Relaxed surfaces of TlMgF3 (P63/mmc)

Miller indices refer to the conventional cell with roughly a = 5.8 Å, c = 14.2 Å. A slab's termination, or an adsorbate's site, needn't be the most stable one. Unless it was free, the lattice is the bulk crystal's, which may come from another functional.

A (10-10) slab (72 F, 24 Mg and 24 Tl atoms), relaxed in r2SCAN+rVV10 with the first 40 atoms held:
120
Lattice="5.8114 0 0 0 14.1172 0 0 0 35.2781" pbc="T T F"
F 2.906 3.529 14.439
Mg 0 0 14.646
Tl 0 3.529 14.646
Mg 0 7.059 14.646
Tl 0 10.588 14.646
F 2.906 10.588 14.853
F 1.443 8.185 15.479
F 4.369 8.185 15.479
F 1.443 12.991 15.479
F 4.369 12.991 15.479
F 0 1.126 16.312
Tl 2.906 1.42 16.323
Tl 2.906 5.639 16.323
F 0 5.932 16.312
Mg 2.906 9.196 16.323
Mg 2.906 11.98 16.323
F 1.632 10.588 17.059
F 4.179 10.588 17.059
F 1.274 3.529 17.266
F 4.538 3.529 17.266
Mg 0 2.137 18.001
Mg 0 4.922 18.001
F 2.906 8.185 18.013
Tl 0 8.478 18.001
Tl 0 12.697 18.001
F 2.906 12.991 18.013
F 1.463 1.126 18.846
F 4.348 1.126 18.846
F 1.463 5.932 18.846
F 4.348 5.932 18.846
F 0 3.529 19.472
Mg 2.906 0 19.679
Tl 2.906 3.529 19.679
Mg 2.906 7.059 19.679
Tl 2.906 10.588 19.679
F 0 10.588 19.885
F 1.463 8.185 20.511
F 4.348 8.185 20.511
F 1.463 12.991 20.511
F 4.348 12.991 20.511
F 1.231 3.529 7.364
F 4.58 3.529 7.364
Mg 0 2.178 8.117
Mg 0 4.88 8.117
F 1.47 1.067 8.746
F 4.341 1.067 8.746
F 1.47 5.991 8.746
F 4.341 5.991 8.746
Tl 2.906 3.529 9.357
F 0 3.529 9.606
Tl 2.906 10.588 9.614
Mg 2.906 0.126 9.719
Mg 2.906 6.933 9.719
F 0 10.588 9.724
F 1.539 8.205 10.37
F 4.272 8.205 10.37
F 1.539 12.971 10.37
F 4.272 12.971 10.37
Mg 0 9.182 11.128
Mg 0 11.994 11.128
F 2.906 1.148 11.343
F 2.906 5.911 11.343
Tl 0 1.421 11.368
Tl 0 5.638 11.368
F 1.303 10.588 11.904
F 4.509 10.588 11.904
F 1.608 3.529 12.27
F 4.203 3.529 12.27
F 0 8.195 12.911
Tl 2.906 8.512 12.941
Tl 2.906 12.664 12.941
F 0 12.98 12.911
Mg 2.906 2.155 12.992
Mg 2.906 4.904 12.992
F 1.44 1.127 13.825
F 4.371 1.127 13.825
F 1.44 5.931 13.825
F 4.371 5.931 13.825
F 2.906 1.141 21.359
Tl 0 1.433 21.374
Tl 0 5.626 21.374
F 2.906 5.917 21.359
Mg 0 9.194 21.354
Mg 0 11.982 21.354
F 1.279 10.588 22.09
F 4.532 10.588 22.09
F 1.612 3.529 22.361
F 4.199 3.529 22.361
F 0 8.163 23.025
Tl 2.906 8.49 23.033
Tl 2.906 12.686 23.033
F 0 13.012 23.025
Mg 2.906 2.144 23.076
Mg 2.906 4.915 23.076
F 1.457 1.136 23.922
F 4.354 1.136 23.922
F 1.457 5.922 23.922
F 4.354 5.922 23.922
F 2.906 3.529 24.566
Mg 0 0.005 24.694
Mg 0 7.054 24.694
Tl 0 10.588 24.711
Tl 0 3.529 24.883
F 2.906 10.588 24.905
F 1.434 8.213 25.521
F 4.377 8.213 25.521
F 1.434 12.962 25.521
F 4.377 12.962 25.521
F 0 1.022 26.364
F 0 6.037 26.364
Mg 2.906 9.232 26.408
Mg 2.906 11.944 26.408
Tl 2.906 1.234 26.503
Tl 2.906 5.825 26.503
F 1.591 10.588 27.116
F 4.22 10.588 27.116
F 2.906 7.969 27.839
F 2.906 13.207 27.839
Tl 0 8.293 27.931
Tl 0 12.883 27.931
